Relaxed point defects in NaScTiO4 (Pnma)

Each is one defect in a periodic cell, named by the atoms that it adds and removes. Nearby atoms may have rearranged, and its site needn't be the most stable one. Unless it was free, the lattice is the bulk crystal's, which may come from another functional.

Sc in place of one Ti atom (Na16O64Sc17Ti15, charge -1), loosely relaxed in r2SCAN+rVV10:
112
Lattice="-9.4059 -6.0757 0 9.4059 -6.0757 0 0 -6.0757 10.7902" pbc="T T T"
O 5.815 -8.365 0.262
O -3.591 -8.348 0.261
O -3.593 -5.319 0.253
O 5.817 -5.319 0.285
O -0.697 -11.394 0.727
O -0.706 -8.36 0.73
O -0.708 -5.318 0.722
O -0.706 -2.276 0.729
Sc -5.499 -8.356 1.091
Sc 3.907 -8.356 1.094
Sc -5.499 -5.318 1.103
Sc 3.911 -5.317 1.104
Ti 0.554 -9.873 1.253
Ti -8.853 -6.837 1.251
Ti 0.547 -6.838 1.252
Ti 0.551 -3.797 1.252
Na -2.434 -9.877 1.621
Na -2.448 -6.844 1.627
Na 6.97 -6.843 1.624
O 1.755 -5.319 1.649
Na -2.442 -3.802 1.622
O 1.763 -11.395 1.651
O 1.758 -8.354 1.652
O 1.759 -2.283 1.652
O -5.033 -9.875 2.476
O 4.382 -9.858 2.46
O -5.021 -6.853 2.456
O 4.372 -6.835 2.476
O -0.311 -12.909 2.918
O -0.312 -9.879 2.92
O -0.329 -6.837 2.909
O -0.328 -3.798 2.908
O -2.931 -11.393 3.739
O -2.938 -8.369 3.728
O 6.468 -8.343 3.728
O -2.932 -5.314 3.735
Na 2.272 -9.863 3.776
Na -7.137 -6.84 3.77
Na 2.276 -6.831 3.779
Na 2.281 -3.798 3.78
Ti -4.15 -9.867 4.141
Ti 5.246 -9.88 4.141
Ti -4.172 -6.825 4.147
Ti 5.248 -6.837 4.144
Sc -0.803 -11.395 4.301
Sc -0.818 -8.354 4.294
Sc 8.589 -8.356 4.294
Sc -0.815 -5.316 4.293
O 4.009 -11.395 4.567
O -5.423 -8.372 4.654
O 3.981 -8.334 4.655
O 3.993 -5.319 4.66
O -8.311 -8.362 5.133
O 1.093 -8.349 5.134
O 1.1 -5.317 5.132
O 1.135 -11.393 5.174
O -1.104 -12.911 5.648
O -1.104 -9.878 5.647
O 8.3 -9.876 5.648
O -1.107 -6.832 5.648
O -3.984 -12.894 6.103
O -3.984 -9.893 6.099
O 5.415 -9.802 6.081
O -3.988 -6.91 6.082
Sc 0.809 -12.93 6.51
Sc -8.591 -9.877 6.491
Sc 0.807 -9.858 6.511
Sc 0.814 -6.833 6.492
Ti -5.243 -11.399 6.636
Ti -5.251 -8.364 6.645
Ti 4.154 -8.357 6.641
Sc 4.092 -11.397 6.652
Na -2.279 -14.43 7.003
Na -2.277 -11.396 7.005
Na 7.096 -11.392 7.003
O -6.466 -9.91 7.038
Na -2.279 -8.36 7.001
O 2.939 -6.801 7.039
O 2.878 -13.074 7.101
O 2.877 -9.715 7.102
O 0.296 -14.447 7.879
O 0.334 -11.394 7.886
O 0.295 -8.339 7.877
O 0.322 -5.317 7.878
O -4.359 -11.394 8.307
O -4.353 -8.369 8.304
O 5.052 -8.345 8.303
O 5.104 -11.394 8.384
O -1.754 -12.908 9.146
O -1.754 -9.878 9.146
O -1.749 -15.95 9.158
Na 2.441 -14.424 9.16
Na -6.962 -11.386 9.16
Na 2.423 -11.394 9.22
Na 2.438 -8.355 9.155
O -1.748 -6.836 9.158
Ti -0.553 -14.435 9.545
Ti -0.551 -11.394 9.543
Ti 8.862 -11.393 9.54
Ti -0.552 -8.354 9.545
Sc -3.898 -12.92 9.688
Sc 5.512 -12.902 9.688
Sc -3.898 -9.869 9.689
Sc 5.51 -9.886 9.687
O 0.713 -15.949 10.073
O 0.708 -12.916 10.071
O 0.708 -9.871 10.071
O 0.713 -6.836 10.071
O -5.81 -12.907 10.527
O 3.596 -12.912 10.538
O -5.809 -9.878 10.529
O 3.594 -9.876 10.535

Ti in place of one O atom (Na16O63Sc16Ti17, charge +2), loosely relaxed in r2SCAN+rVV10:
112
Lattice="-9.4059 -6.0757 0 9.4059 -6.0757 0 0 -6.0757 10.7902" pbc="T T T"
O 5.81 -8.365 0.237
O -3.609 -8.354 0.281
O -3.594 -5.305 0.263
O 5.794 -5.327 0.262
O -0.767 -11.398 0.717
O -0.762 -8.422 0.739
O -0.749 -5.342 0.767
O -0.739 -2.296 0.756
Sc 3.89 -8.348 1.047
Ti 0.402 -9.96 1.143
Sc -5.522 -8.355 1.073
Sc -5.516 -5.316 1.059
Sc 3.882 -5.311 1.064
Ti -8.815 -6.881 1.244
Ti 0.579 -6.909 1.26
Ti 0.533 -3.863 1.251
O 1.73 -11.42 1.558
Na -2.54 -9.882 1.634
O 1.737 -8.369 1.578
Na 6.954 -6.862 1.584
O 1.736 -5.351 1.634
Na -2.462 -3.803 1.645
O 1.74 -2.305 1.636
Na -2.468 -6.859 1.672
O 4.354 -6.815 2.408
O -5.094 -9.861 2.456
O 4.29 -9.856 2.469
O -5.087 -6.831 2.464
O -0.238 -12.884 2.941
O -0.276 -6.906 2.941
O -0.288 -3.822 2.933
O -0.25 -9.934 2.956
Na 2.081 -9.915 3.194
O -2.988 -11.338 3.593
O -2.927 -8.364 3.724
O 6.524 -8.271 3.7
Na -7.128 -7.047 3.689
Na 2.292 -6.755 3.713
O -2.937 -5.332 3.735
Na 2.253 -3.845 3.771
Ti -4.227 -9.77 4.1
Ti 5.218 -9.815 4.091
Ti 5.227 -6.831 4.057
Ti -4.259 -6.686 4.137
Sc -1.087 -11.412 4.156
Sc -0.881 -8.411 4.256
Sc 8.623 -8.363 4.277
Sc -0.825 -5.359 4.28
O 3.942 -8.15 4.614
O 3.806 -11.391 4.679
O -5.435 -8.366 4.665
O 4.004 -5.267 4.672
O 1.112 -5.368 5.13
O -8.283 -8.365 5.173
O 1.279 -8.654 5.274
Ti 2.988 -9.637 5.464
O -0.925 -12.813 5.6
O -1.099 -9.968 5.622
O 8.279 -9.895 5.635
O -1.01 -6.933 5.636
O -3.789 -12.797 6.034
O -3.946 -9.85 6.11
O 5.047 -9.821 6.099
O -3.995 -6.868 6.101
Sc -8.593 -9.932 6.47
Sc 0.895 -6.869 6.489
Ti -5.203 -11.222 6.609
Ti -5.216 -8.336 6.65
Sc 0.822 -13.052 6.654
Ti 4.434 -7.977 6.724
Ti 4.149 -11.543 6.756
Sc 0.481 -9.866 6.858
Na -2.14 -14.442 7.05
Na 7.151 -11.449 6.998
Na -2.31 -8.33 6.999
O 2.889 -13.045 7.094
Na -2.257 -11.435 7.053
O -6.468 -9.879 7.058
O 3.002 -6.779 7.057
O 2.54 -10.319 7.174
O 0.329 -5.377 7.844
O 0.262 -14.5 7.867
O 0.168 -11.54 7.907
O 0.286 -8.267 7.943
O -4.341 -11.408 8.291
O 5.102 -11.379 8.322
O -4.347 -8.35 8.3
O 5.143 -8.356 8.358
O -1.755 -15.982 9.126
Na -6.944 -11.415 9.131
O -1.763 -9.883 9.112
O -1.772 -6.845 9.144
Na 2.42 -14.464 9.175
O -1.786 -12.966 9.183
Na 2.356 -11.418 9.231
Na 2.4 -8.377 9.186
Ti 8.864 -11.424 9.498
Ti -0.601 -14.461 9.581
Ti -0.635 -11.43 9.636
Ti -0.638 -8.356 9.636
Sc -3.895 -12.901 9.723
Sc 5.501 -12.914 9.695
Sc -3.913 -9.881 9.667
Sc 5.523 -9.881 9.717
O 0.696 -15.982 10.025
O 0.657 -12.956 10.086
O 0.655 -9.913 10.064
O 0.674 -6.85 10.084
O -5.82 -12.914 10.511
O 3.582 -12.911 10.494
O -5.809 -9.88 10.496
O 3.586 -9.869 10.502

Ti in place of one O atom (Na16O63Sc16Ti17, charge +4), loosely relaxed in r2SCAN+rVV10:
112
Lattice="-9.4059 -6.0757 0 9.4059 -6.0757 0 0 -6.0757 10.7902" pbc="T T T"
O -3.583 -8.346 0.2
O -3.572 -5.335 0.234
O 5.791 -5.303 0.238
O 5.799 -8.348 0.283
O -0.751 -11.402 0.735
O -0.74 -8.334 0.766
O -0.738 -5.287 0.776
O -0.742 -2.21 0.758
Sc -5.502 -8.359 1.029
Sc -5.487 -5.308 1.046
Sc 3.876 -5.315 1.041
Sc 3.878 -8.348 1.065
Ti -8.969 -6.767 1.157
Ti 0.596 -9.841 1.255
Ti 0.536 -6.789 1.252
Ti 0.605 -3.736 1.264
Na -2.44 -9.877 1.538
O 1.756 -11.352 1.553
Na -2.446 -6.845 1.599
Na 6.892 -6.831 1.617
O 1.746 -5.288 1.641
Na -2.392 -3.78 1.571
O 1.763 -2.26 1.594
O 1.744 -8.33 1.654
O -5.013 -9.885 2.395
O 4.385 -9.888 2.488
O -5.001 -6.835 2.457
O 4.316 -6.837 2.451
O -0.277 -9.898 2.936
O -0.308 -6.808 2.932
O -0.265 -3.733 2.948
O -0.204 -12.837 2.988
Na -7.244 -6.742 3.175
O -3.004 -11.393 3.588
Na 2.334 -9.729 3.72
O 6.507 -8.317 3.691
Na 2.212 -6.818 3.748
Na 2.262 -3.904 3.701
O -2.953 -8.323 3.787
O -3.015 -5.294 3.816
Ti -4.196 -9.817 4.047
Ti 5.32 -9.699 4.052
Ti -4.148 -6.8 4.08
Ti 5.13 -6.738 4.089
Sc -1.081 -11.371 4.154
Sc -0.747 -8.346 4.283
Sc 8.622 -8.297 4.272
Sc -0.809 -5.277 4.291
O -5.5 -8.497 4.563
O 4.015 -8.338 4.632
O 3.973 -5.326 4.641
O 3.547 -11.631 4.688
O 1.102 -5.271 5.145
O 1.135 -8.351 5.176
O 1.213 -14.165 5.296
Ti 2.875 -13.284 5.537
O -1.108 -12.815 5.631
O -0.922 -9.977 5.602
O 8.373 -9.78 5.638
O -1.117 -6.822 5.636
O -3.832 -10.01 6.011
O 5.363 -9.922 6.021
O -3.982 -12.926 6.08
O -4.395 -6.888 6.09
Sc -8.547 -9.879 6.535
Sc 0.796 -6.783 6.484
Ti 4.154 -8.351 6.631
Ti -5.214 -11.556 6.651
Ti 4.181 -11.245 6.718
Sc 0.818 -9.732 6.664
Ti -4.978 -8.732 6.741
Sc 0.399 -12.916 6.94
Na -2.322 -14.461 6.988
Na 7.176 -11.349 7.011
O -6.401 -9.949 7.042
O 2.942 -6.862 7.049
Na -2.262 -11.324 7.052
O 2.91 -9.779 7.058
Na -2.125 -8.346 7.059
O 2.526 -12.514 7.182
O 0.187 -11.225 7.93
O 0.279 -8.291 7.88
O 0.325 -5.28 7.868
O 0.274 -14.545 7.965
O 5.066 -8.372 8.239
O -4.356 -11.369 8.279
O 5.06 -11.409 8.283
O -4.245 -8.352 8.35
O -1.754 -12.899 9.08
O -1.752 -6.81 9.147
O -1.782 -15.955 9.154
Na 2.38 -14.396 9.204
Na -6.978 -11.362 9.184
Na 2.349 -11.359 9.232
O -1.781 -9.82 9.196
Na 2.409 -8.312 9.187
Ti 8.85 -11.372 9.529
Ti -0.59 -8.329 9.597
Ti -0.656 -14.444 9.654
Sc -3.903 -12.909 9.652
Sc 5.527 -12.911 9.722
Ti -0.643 -11.355 9.657
Sc -3.885 -9.872 9.731
Sc 5.495 -9.871 9.68
O 0.702 -6.81 10.039
O 0.662 -15.935 10.103
O 0.646 -12.876 10.073
O 0.664 -9.831 10.103
O -5.794 -12.899 10.499
O 3.587 -12.918 10.504
O -5.808 -9.868 10.519
O 3.581 -9.863 10.488

Ti in place of one O atom (Na16O63Sc16Ti17, charge +6), loosely relaxed in r2SCAN+rVV10:
112
Lattice="-9.4059 -6.0757 0 9.4059 -6.0757 0 0 -6.0757 10.7902" pbc="T T T"
O -3.443 -5.312 0.118
O -3.561 -8.309 0.163
O 5.815 -8.337 0.242
O 5.798 -5.299 0.234
O -0.681 -2.263 0.749
O -0.676 -11.399 0.752
O -0.714 -8.38 0.829
Sc -5.461 -8.329 1.016
Sc -5.421 -5.303 1.045
O -0.856 -5.289 1.015
Sc 3.88 -5.304 1.038
Sc 3.907 -8.335 1.064
Ti -8.889 -6.818 1.219
Ti 0.628 -9.941 1.32
Ti 0.593 -6.88 1.306
Ti 0.647 -3.75 1.309
O 1.821 -11.408 1.603
Na -2.432 -9.87 1.554
O 1.778 -8.355 1.639
Na -2.467 -6.873 1.596
Na 6.93 -6.81 1.589
O 1.747 -5.319 1.593
Na -2.423 -3.709 1.584
O 1.799 -2.268 1.593
O -5.068 -9.833 2.415
O 4.395 -9.898 2.502
O -4.922 -6.791 2.468
O 4.331 -6.814 2.458
O -0.193 -12.834 2.988
O -0.179 -9.932 2.995
O -0.184 -6.841 2.983
O -0.154 -3.735 2.986
Na -7.021 -6.948 3.344
O -3.002 -11.345 3.607
O 6.536 -8.288 3.623
Na 2.362 -9.717 3.705
O -2.856 -8.389 3.694
Na 2.244 -6.76 3.774
O -2.967 -5.275 3.762
Na 2.257 -3.784 3.804
Ti -4.255 -9.863 4.044
Ti 5.416 -9.698 4.003
Ti -3.97 -6.952 4.054
Ti 5.158 -6.753 4.104
Sc -1.083 -11.376 4.186
Sc -0.685 -8.364 4.309
Sc 8.635 -8.301 4.257
Sc -0.774 -5.288 4.293
O -5.366 -8.314 4.626
O 4.057 -8.323 4.626
O 3.963 -5.263 4.605
O 2.844 -11.562 5.066
O 1.171 -14.194 5.208
O 1.208 -8.34 5.18
O 1.127 -5.253 5.194
O -1.358 -12.876 5.563
O 8.363 -9.79 5.633
O -1.066 -6.844 5.627
O -0.899 -9.991 5.658
O 5.331 -9.985 5.926
Ti 1.939 -12.753 6.045
O -3.937 -9.871 6.026
O -4.049 -6.68 5.959
O -4.058 -12.843 6.084
Sc -8.56 -9.819 6.539
Sc 0.816 -6.766 6.516
Ti -5.296 -11.399 6.626
Sc 0.946 -9.728 6.582
Ti -5.016 -8.449 6.635
Ti 4.079 -8.289 6.617
Ti 4.292 -11.302 6.724
Na 6.885 -8.68 6.886
Na -2.493 -11.078 7.031
O -6.404 -9.779 6.98
Na -2.089 -8.325 7.043
Na -2.195 -5.398 6.992
O 2.923 -6.809 7.058
O 0.896 -11.686 7.158
O 3.004 -9.798 7.153
O 3.175 -13.037 7.309
Sc -0.6 -12.906 7.345
O 0.361 -8.362 7.907
O 0.336 -5.263 7.888
O 0.3 -14.481 7.974
O 5.075 -8.374 8.193
O -4.114 -8.327 8.22
O 5.164 -11.37 8.28
O -4.457 -11.321 8.26
O -1.818 -12.765 8.922
Na 2.441 -14.432 9.14
O -1.762 -9.848 9.097
O -1.719 -6.856 9.132
O -1.742 -15.982 9.205
Na -6.957 -11.368 9.2
Na 2.294 -11.431 9.229
Na 2.447 -8.328 9.182
Ti 8.874 -11.488 9.538
Sc -3.921 -12.897 9.564
Ti -0.555 -8.387 9.569
Ti -0.545 -14.631 9.748
Sc 5.526 -12.899 9.7
Sc 5.509 -9.854 9.682
Sc -3.896 -9.833 9.658
Ti -0.879 -11.349 10.028
O 0.73 -15.933 10.109
O 0.461 -12.787 10.083
O 0.561 -10.032 10.087
O 0.721 -6.844 10.051
O -5.766 -12.87 10.494
O 3.591 -12.918 10.488
O -5.771 -9.867 10.522
O 3.592 -9.848 10.488

Ti in place of one O atom (Na16O63Sc16Ti17, charge +3, atomic moments summing to 0.9 μB), loosely relaxed in r2SCAN+rVV10:
112
Lattice="-9.4059 -6.0757 0 9.4059 -6.0757 0 0 -6.0757 10.7902" pbc="T T T"
O 5.815 -8.366 0.236
O -3.61 -8.354 0.285
O -3.59 -5.305 0.257
O 5.794 -5.326 0.262
O -0.764 -11.395 0.717
O -0.76 -8.422 0.738
O -0.745 -5.342 0.768
O -0.738 -2.295 0.757
Sc 3.893 -8.347 1.047
Ti 0.405 -9.956 1.142
Sc -5.529 -8.354 1.065
Sc -5.512 -5.315 1.052
Sc 3.877 -5.312 1.056
Ti -8.814 -6.877 1.242
Ti 0.585 -6.907 1.259
Ti 0.537 -3.858 1.252
O 1.735 -11.42 1.556
Na -2.533 -9.882 1.628
O 1.743 -8.371 1.581
Na -2.453 -6.855 1.647
Na 6.967 -6.859 1.578
O 1.739 -5.351 1.636
Na -2.445 -3.806 1.621
O 1.742 -2.303 1.638
O 4.364 -6.813 2.412
O -5.095 -9.859 2.46
O 4.324 -9.86 2.476
O -5.081 -6.826 2.471
O -0.245 -12.882 2.939
O -0.278 -6.906 2.939
O -0.292 -3.82 2.934
O -0.252 -9.93 2.96
Na 2.089 -9.928 3.184
O -2.991 -11.339 3.597
O -2.95 -8.339 3.732
O 6.508 -8.28 3.728
Na -7.131 -7.036 3.685
Na 2.282 -6.753 3.706
O -2.953 -5.341 3.747
Na 2.243 -3.844 3.768
Ti -4.239 -9.787 4.098
Ti 5.268 -9.822 4.08
Ti 5.221 -6.802 4.052
Ti -4.246 -6.743 4.119
Sc -1.08 -11.41 4.153
Sc -0.885 -8.405 4.25
Sc 8.638 -8.358 4.281
Sc -0.813 -5.36 4.279
O 3.952 -8.168 4.598
O 3.78 -11.386 4.682
O -5.434 -8.358 4.664
O 4.005 -5.279 4.665
O 1.113 -5.367 5.134
O -8.275 -8.362 5.176
O 1.277 -8.664 5.272
Ti 2.955 -9.611 5.455
O -0.913 -12.803 5.602
O -1.111 -9.96 5.62
O 8.28 -9.893 5.631
O -1.01 -6.935 5.636
O -3.805 -12.797 6.036
O -3.967 -9.85 6.108
O 5.036 -9.829 6.089
O -4.005 -6.85 6.101
Sc -8.601 -9.928 6.474
Sc 0.887 -6.863 6.499
Ti -5.204 -11.245 6.626
Sc 0.83 -13.053 6.662
Ti -5.23 -8.357 6.658
Ti 4.426 -7.989 6.727
Ti 4.18 -11.558 6.761
Sc 0.449 -9.868 6.871
Na 7.176 -11.442 7.004
Na -2.314 -8.323 7.002
Na -2.133 -14.437 7.052
O 2.909 -13.039 7.106
Na -2.256 -11.442 7.055
O 2.532 -10.333 7.126
O -6.46 -9.879 7.055
O 3.001 -6.777 7.054
O 0.328 -5.374 7.844
O 0.267 -14.498 7.869
O 0.176 -11.542 7.912
O 0.287 -8.266 7.945
O -4.346 -11.407 8.29
O 5.092 -11.38 8.32
O -4.347 -8.348 8.291
O 5.136 -8.361 8.357
O -1.756 -15.982 9.126
Na -6.956 -11.414 9.144
O -1.762 -9.884 9.106
O -1.776 -6.843 9.142
Na 2.41 -14.466 9.192
O -1.788 -12.966 9.182
Na 2.352 -11.417 9.228
Na 2.389 -8.367 9.198
Ti 8.859 -11.423 9.502
Ti -0.601 -14.459 9.581
Ti -0.638 -11.432 9.641
Ti -0.64 -8.354 9.639
Sc -3.895 -12.904 9.725
Sc 5.505 -12.918 9.705
Sc -3.908 -9.88 9.669
Sc 5.529 -9.875 9.726
O 0.693 -15.982 10.027
O 0.657 -12.956 10.088
O 0.652 -9.912 10.066
O 0.671 -6.85 10.085
O -5.82 -12.912 10.512
O 3.583 -12.914 10.497
O -5.806 -9.879 10.5
O 3.585 -9.868 10.502

Ti in place of one O atom (Na16O63Sc16Ti17, charge +5, atomic moments summing to 0.9 μB), loosely relaxed in r2SCAN+rVV10:
112
Lattice="-9.4059 -6.0757 0 9.4059 -6.0757 0 0 -6.0757 10.7902" pbc="T T T"
O -3.588 -8.342 0.198
O -3.571 -5.339 0.236
O 5.8 -8.35 0.3
O 5.789 -5.295 0.255
O -0.754 -11.396 0.729
O -0.739 -8.331 0.764
O -0.735 -5.285 0.77
O -0.746 -2.204 0.756
Sc -5.513 -8.35 1.02
Sc -5.489 -5.311 1.046
Sc 3.863 -5.316 1.037
Sc 3.871 -8.35 1.072
Ti -8.977 -6.757 1.148
Ti 0.601 -9.837 1.249
Ti 0.538 -6.786 1.246
Ti 0.608 -3.73 1.262
O 1.758 -11.35 1.545
Na -2.417 -9.863 1.532
Na -2.429 -6.847 1.575
Na 6.9 -6.825 1.627
O 1.748 -5.284 1.643
Na -2.378 -3.784 1.569
O 1.765 -2.259 1.592
O 1.746 -8.328 1.653
O -5.016 -9.874 2.404
O 4.38 -9.899 2.506
O -4.994 -6.841 2.465
O 4.309 -6.831 2.462
O -0.275 -9.897 2.934
O -0.309 -6.804 2.928
O -0.273 -3.729 2.944
O -0.209 -12.829 2.983
Na -7.25 -6.748 3.162
O -3.007 -11.4 3.597
Na 2.317 -9.734 3.717
O 6.499 -8.308 3.692
Na 2.197 -6.814 3.736
Na 2.257 -3.906 3.694
O -2.961 -8.339 3.762
O -3.032 -5.306 3.829
Ti -4.188 -9.875 4.018
Ti 5.327 -9.694 4.052
Ti -4.106 -6.836 4.058
Ti 5.124 -6.762 4.092
Sc -1.074 -11.367 4.155
Sc -0.728 -8.343 4.28
Sc 8.612 -8.289 4.26
Sc -0.799 -5.274 4.286
O -5.483 -8.521 4.59
O 4.016 -8.344 4.637
O 3.986 -5.31 4.643
O 3.412 -11.693 4.71
O 1.108 -5.265 5.144
O 1.147 -8.347 5.175
O 1.189 -14.134 5.264
Ti 2.856 -13.322 5.506
O -1.115 -12.809 5.633
O -0.911 -9.973 5.599
O 8.368 -9.776 5.632
O -1.116 -6.82 5.63
O -3.805 -9.985 6.028
O 5.317 -9.973 6.017
O -4.005 -12.92 6.097
O -4.367 -6.875 6.068
Sc -8.56 -9.876 6.535
Sc 0.793 -6.782 6.484
Ti 4.136 -8.343 6.64
Ti -5.221 -11.529 6.657
Sc 0.815 -9.721 6.67
Ti 4.15 -11.265 6.759
Ti -4.895 -8.711 6.757
Sc 0.386 -12.918 6.95
Na -2.321 -14.464 6.991
Na 7.164 -11.362 6.999
O -6.386 -9.87 7.016
Na -2.254 -11.315 7.061
O 2.91 -9.801 7.074
Na -2.077 -8.338 7.075
O 2.944 -6.848 7.051
O 2.549 -12.578 7.175
O 0.213 -11.225 7.929
O 0.274 -8.282 7.878
O 0.332 -5.274 7.862
O 0.267 -14.547 7.961
O 5.06 -8.382 8.23
O -4.374 -11.353 8.281
O 5.03 -11.417 8.304
O -4.19 -8.343 8.358
O -1.788 -15.954 9.149
O -1.753 -12.892 9.072
O -1.755 -6.802 9.141
Na 2.379 -14.403 9.206
Na -6.986 -11.361 9.198
Na 2.345 -11.375 9.237
O -1.777 -9.819 9.194
Na 2.391 -8.309 9.199
Ti 8.847 -11.368 9.523
Sc -3.898 -12.907 9.645
Ti -0.589 -8.325 9.602
Ti -0.657 -14.443 9.654
Sc 5.549 -12.907 9.75
Ti -0.637 -11.352 9.656
Sc -3.872 -9.873 9.743
Sc 5.502 -9.869 9.689
O 0.701 -6.805 10.037
O 0.663 -15.931 10.097
O 0.648 -12.878 10.066
O 0.665 -9.823 10.101
O -5.791 -12.895 10.493
O 3.595 -12.922 10.509
O -5.8 -9.866 10.523
O 3.583 -9.862 10.488

Ti in place of one Na atom (Na15O64Sc16Ti17, charge +3), loosely relaxed in r2SCAN+rVV10:
112
Lattice="-9.4059 -6.0757 0 9.4059 -6.0757 0 0 -6.0757 10.7902" pbc="T T T"
O -3.598 -8.358 0.238
O 5.807 -8.349 0.236
O -3.594 -5.315 0.237
O 5.805 -5.315 0.257
O -0.711 -11.391 0.703
O -0.7 -8.352 0.707
O -0.676 -5.315 0.713
O -0.7 -2.28 0.707
Sc -5.537 -5.315 1.032
Sc -5.505 -8.351 1.072
Sc 3.9 -8.357 1.072
Sc 3.91 -5.315 1.127
Ti 0.54 -9.882 1.221
Ti 0.604 -6.853 1.181
Ti -8.866 -6.823 1.22
Ti 0.605 -3.775 1.18
O 1.753 -11.392 1.648
Na -2.411 -9.878 1.566
O 1.771 -8.372 1.633
Na -2.401 -6.859 1.574
Na 6.994 -6.835 1.563
Na -2.402 -3.774 1.57
O 1.771 -2.26 1.633
O 1.754 -5.316 1.69
O 4.436 -9.91 2.439
O -4.971 -6.797 2.438
O -5.019 -9.839 2.512
O 4.388 -6.867 2.511
O -0.34 -12.92 2.911
O -0.34 -9.863 2.913
O -0.321 -6.906 2.87
O -0.32 -3.725 2.871
O -2.935 -11.391 3.719
Na 2.173 -9.888 3.76
O 6.437 -8.378 3.782
O -2.969 -8.329 3.784
Na 2.334 -6.899 3.78
Na -7.238 -6.818 3.762
Na 2.336 -3.731 3.78
O -2.834 -5.316 4.045
Sc -0.431 -5.317 4.03
Ti -4.112 -9.895 4.125
Ti 5.113 -9.808 4.11
Ti -4.296 -6.896 4.109
Ti 5.293 -6.81 4.124
Sc -0.797 -11.393 4.283
Sc -0.842 -8.375 4.258
Sc 8.563 -8.329 4.258
O 3.976 -11.392 4.674
O 3.984 -8.429 4.708
O -5.422 -8.277 4.709
O 4.039 -5.317 4.67
O -8.373 -8.404 5.149
O 1.034 -8.307 5.149
O 1.21 -5.316 5.14
O 1.081 -11.391 5.152
O -1.142 -12.929 5.635
O -1.143 -9.855 5.635
O -1.163 -6.666 5.66
O -1.162 -3.965 5.655
Ti -2.504 -5.317 5.89
O -4.015 -12.937 6.115
O -4.015 -9.849 6.115
O 5.542 -10.016 6.17
O -3.863 -6.69 6.17
Sc 0.756 -12.916 6.498
Sc -8.56 -9.878 6.54
Sc 0.756 -9.868 6.499
Sc 0.848 -6.831 6.539
Ti -5.196 -11.394 6.64
Ti 4.023 -11.392 6.705
Ti -5.287 -8.422 6.709
Ti 4.123 -8.292 6.708
O 2.937 -12.948 6.998
Na -2.243 -11.397 7.022
O 2.936 -9.837 6.999
Na -2.262 -14.435 7.062
O -6.458 -9.871 7.073
Na -2.264 -8.351 7.063
O 2.949 -6.842 7.07
O 0.301 -14.449 7.859
O 0.315 -11.392 7.877
O 0.3 -8.335 7.859
O 0.352 -5.317 7.88
O -4.34 -11.393 8.277
O 5.02 -8.369 8.299
O -4.388 -8.339 8.299
O 4.838 -11.392 8.36
O -1.776 -15.94 9.148
O -1.755 -12.909 9.138
O -1.756 -9.873 9.137
O -1.777 -6.842 9.148
Na 2.4 -14.42 9.21
Na -7.004 -11.391 9.178
Na 2.414 -11.391 9.235
Na 2.401 -8.349 9.21
Ti -0.564 -14.451 9.547
Ti -0.578 -11.392 9.537
Ti 8.809 -11.393 9.501
Ti -0.564 -8.334 9.546
Sc -3.88 -12.911 9.692
Sc 5.495 -12.898 9.692
Sc -3.882 -9.873 9.691
Sc 5.495 -9.885 9.693
O 0.694 -15.949 10.057
O 0.721 -12.922 10.054
O 0.723 -9.86 10.053
O 0.694 -6.835 10.057
O -5.807 -12.915 10.506
O -5.809 -9.868 10.504
O 3.584 -12.904 10.573
O 3.583 -9.879 10.571
